Relaxed crystal structures

Sc4GeS2 (Cmcm), relaxed in r2SCAN+rVV10:
{"group": "Cmcm", "cell": {"a": 3.723, "b": 11.925, "c": 12.141}, "sites": [["Sc", "4a", 0, 0, 0], ["Sc", "4c", 0, 0.446, 0.25], ["Sc", "8f", 0, 0.2712, 0.6231], ["Ge", "4c", 0, 0.1087, 0.25], ["S", "8f", 0, 0.3647, 0.0604]]}

La2GeS (R-3m), no spin, relaxed in r2SCAN+rVV10:
{"group": "R-3m", "cell": {"a": 4.295, "c": 41.948}, "sites": [["La", "3a", 0, 0, 0], ["La", "3b", 0, 0, 0.5], ["La", "6c", 0, 0, 0.2479], ["Ge", "6c", 0, 0, 0.3775], ["S", "6c", 0, 0, 0.1284]]}

Ba2La2GeS3 (Pmma), relaxed in r2SCAN+rVV10:
{"group": "Pmma", "cell": {"a": 6.221, "b": 6.196, "c": 12.521}, "sites": [["Ge", "2e", 0.25, 0, 0.1177], ["S", "2f", 0.25, 0.5, 0.882], ["La", "2e", 0.25, 0, 0.8769], ["La", "2f", 0.25, 0.5, 0.1226], ["Ba", "2e", 0.25, 0, 0.3768], ["Ba", "2f", 0.25, 0.5, 0.628], ["S", "2e", 0.25, 0, 0.6348], ["S", "2f", 0.25, 0.5, 0.3634]]}

Ba2La2GeS3 (Pmma), relaxed in PBEsol:
{"group": "Pmma", "cell": {"a": 6.147, "b": 6.133, "c": 12.374}, "sites": [["Ge", "2e", 0.25, 0, 0.1175], ["S", "2f", 0.25, 0.5, 0.8823], ["La", "2e", 0.25, 0, 0.8751], ["La", "2f", 0.25, 0.5, 0.122], ["Ba", "2e", 0.25, 0, 0.3777], ["Ba", "2f", 0.25, 0.5, 0.6284], ["S", "2e", 0.25, 0, 0.6357], ["S", "2f", 0.25, 0.5, 0.3618]]}

Ba2Ac2GeS3 (Pmma), relaxed in r2SCAN+rVV10:
{"group": "Pmma", "cell": {"a": 6.34, "b": 6.327, "c": 12.752}, "sites": [["Ge", "2e", 0.25, 0, 0.1214], ["S", "2f", 0.25, 0.5, 0.8779], ["Ac", "2e", 0.25, 0, 0.8743], ["Ac", "2f", 0.25, 0.5, 0.1265], ["Ba", "2e", 0.25, 0, 0.3782], ["Ba", "2f", 0.25, 0.5, 0.6247], ["S", "2e", 0.25, 0, 0.6297], ["S", "2f", 0.25, 0.5, 0.3692]]}

CsLaThGeS2 (P3m1), relaxed in r2SCAN+rVV10:
{"group": "P3m1", "cell": {"a": 4.302, "c": 11.576}, "sites": [["Cs", "1a", 0, 0, 0], ["S", "1b", "1/3", "2/3", 0.211], ["La", "1c", "2/3", "1/3", 0.3414], ["Ge", "1a", 0, 0, 0.5073], ["Th", "1b", "1/3", "2/3", 0.6486], ["S", "1c", "2/3", "1/3", 0.7797]]}

BaLa2GeS2 (P-3m1), relaxed in r2SCAN+rVV10:
{"group": "P-3m1", "cell": {"a": 4.367, "c": 10.752}, "sites": [["Ba", "1a", 0, 0, 0], ["La", "2d", "1/3", "2/3", 0.3391], ["Ge", "1b", 0, 0, 0.5], ["S", "2d", "1/3", "2/3", 0.8227]]}

Ba2La2GeSe3 (Pmma), relaxed in r2SCAN+rVV10:
{"group": "Pmma", "cell": {"a": 6.382, "b": 6.353, "c": 12.845}, "sites": [["Ge", "2e", 0.25, 0, 0.1163], ["Se", "2f", 0.25, 0.5, 0.8815], ["La", "2e", 0.25, 0, 0.8814], ["La", "2f", 0.25, 0.5, 0.1223], ["Ba", "2e", 0.25, 0, 0.3717], ["Ba", "2f", 0.25, 0.5, 0.6263], ["Se", "2e", 0.25, 0, 0.6341], ["Se", "2f", 0.25, 0.5, 0.3637]]}

Ba2Ac2GeSe2S (Pmma), relaxed in r2SCAN+rVV10:
{"group": "Pmma", "cell": {"a": 6.447, "b": 6.428, "c": 12.985}, "sites": [["Ge", "2e", 0.25, 0, 0.1202], ["S", "2f", 0.25, 0.5, 0.8803], ["Ac", "2e", 0.25, 0, 0.8788], ["Ac", "2f", 0.25, 0.5, 0.1217], ["Ba", "2e", 0.25, 0, 0.3741], ["Ba", "2f", 0.25, 0.5, 0.6287], ["Se", "2e", 0.25, 0, 0.6301], ["Se", "2f", 0.25, 0.5, 0.3684]]}

Ba2Ac2GeSe2S (Pmma), relaxed in r2SCAN:
{"group": "Pmma", "cell": {"a": 6.481, "b": 6.457, "c": 13.063}, "sites": [["Ge", "2e", 0.25, 0, 0.12], ["S", "2f", 0.25, 0.5, 0.8807], ["Ac", "2e", 0.25, 0, 0.8796], ["Ac", "2f", 0.25, 0.5, 0.1215], ["Ba", "2e", 0.25, 0, 0.3733], ["Ba", "2f", 0.25, 0.5, 0.629], ["Se", "2e", 0.25, 0, 0.6304], ["Se", "2f", 0.25, 0.5, 0.3679]]}

BaLa2GeSe2 (Pmma), relaxed in r2SCAN+rVV10:
{"group": "Pmma", "cell": {"a": 6.294, "b": 6.303, "c": 19.078}, "sites": [["Ge", "2e", 0.25, 0, 0.0811], ["Se", "2f", 0.25, 0.5, 0.9178], ["La", "2e", 0.25, 0, 0.9218], ["La", "2f", 0.25, 0.5, 0.0827], ["Ge", "2f", 0.25, 0.5, 0.2404], ["Se", "2e", 0.25, 0, 0.7567], ["La", "2e", 0.25, 0, 0.2416], ["La", "2f", 0.25, 0.5, 0.7561], ["Se", "2e", 0.25, 0, 0.41], ["Se", "2f", 0.25, 0.5, 0.5939], ["Ba", "2f", 0.25, 0.5, 0.4134], ["Ba", "2e", 0.25, 0, 0.5852]]}

BaLa2GeSe2 (P-3m1), relaxed in r2SCAN+rVV10:
{"group": "P-3m1", "cell": {"a": 4.457, "c": 11.054}, "sites": [["Ba", "1a", 0, 0, 0], ["La", "2d", "1/3", "2/3", 0.3473], ["Ge", "1b", 0, 0, 0.5], ["Se", "2d", "1/3", "2/3", 0.8198]]}

BaLa2GeSe2 (Cmcm), relaxed in r2SCAN+rVV10:
{"group": "Cmcm", "cell": {"a": 4.454, "b": 36.783, "c": 4.44}, "sites": [["Ge", "4c", 0, 0.4695, 0.25], ["La", "4c", 0, 0.3847, 0.25], ["Se", "4c", 0, 0.2986, 0.25], ["Ba", "4c", 0, 0.2067, 0.25], ["Se", "4c", 0, 0.1206, 0.25], ["La", "4c", 0, 0.0394, 0.25]]}

BaAc2GeSe2 (Pmma), relaxed in r2SCAN+rVV10:
{"group": "Pmma", "cell": {"a": 6.454, "b": 6.459, "c": 19.57}, "sites": [["Ge", "2e", 0.25, 0, 0.0826], ["Se", "2f", 0.25, 0.5, 0.9163], ["Ac", "2e", 0.25, 0, 0.9213], ["Ac", "2f", 0.25, 0.5, 0.0855], ["Ge", "2f", 0.25, 0.5, 0.2455], ["Se", "2e", 0.25, 0, 0.752], ["Ac", "2e", 0.25, 0, 0.2455], ["Ac", "2f", 0.25, 0.5, 0.7511], ["Se", "2e", 0.25, 0, 0.414], ["Se", "2f", 0.25, 0.5, 0.5889], ["Ba", "2f", 0.25, 0.5, 0.4151], ["Ba", "2e", 0.25, 0, 0.5829]]}

BaAc2GeSe2 (P-3m1), relaxed in r2SCAN+rVV10:
{"group": "P-3m1", "cell": {"a": 4.594, "c": 11.267}, "sites": [["Ba", "1a", 0, 0, 0], ["Ac", "2d", "1/3", "2/3", 0.3447], ["Ge", "1b", 0, 0, 0.5], ["Se", "2d", "1/3", "2/3", 0.8282]]}

BaAc2GeSe2 (P63/mmc), relaxed in r2SCAN+rVV10:
{"group": "P6_3/mmc", "cell": {"a": 4.544, "c": 23.201}, "sites": [["Ba", "2a", 0, 0, 0], ["Ge", "2b", 0, 0, 0.25], ["Se", "4f", "1/3", "2/3", 0.0843], ["Ac", "4f", "1/3", "2/3", 0.67]]}

BaAc2GeSe2 (Pmmn), relaxed in r2SCAN+rVV10:
{"group": "Pmmn", "origin": 2, "cell": {"a": 4.595, "b": 6.459, "c": 13.827}, "sites": [["Ac", "2a", 0.25, 0.25, 0.0763], ["Ge", "2b", 0.25, 0.75, 0.088], ["Ac", "2a", 0.25, 0.25, 0.7594], ["Se", "2b", 0.25, 0.75, 0.7515], ["Ba", "2a", 0.25, 0.25, 0.4159], ["Se", "2b", 0.25, 0.75, 0.4112]]}

BaAc2GeSe2 (Pmma), relaxed in r2SCAN+rVV10:
{"group": "Pmma", "cell": {"a": 12.948, "b": 4.596, "c": 13.812}, "sites": [["Ge", "2a", 0, 0, 0], ["Ac", "4j", 0.0045, 0.5, 0.1584], ["Se", "4i", 0.0022, 0, 0.33], ["Ba", "2d", 0, 0.5, 0.5], ["Ge", "2f", 0.25, 0.5, 0.1705], ["Ac", "2e", 0.25, 0, 0.005], ["Ac", "2e", 0.25, 0, 0.3227], ["Se", "2f", 0.25, 0.5, 0.4941], ["Se", "2f", 0.25, 0.5, 0.834], ["Ba", "2e", 0.25, 0, 0.6671]]}
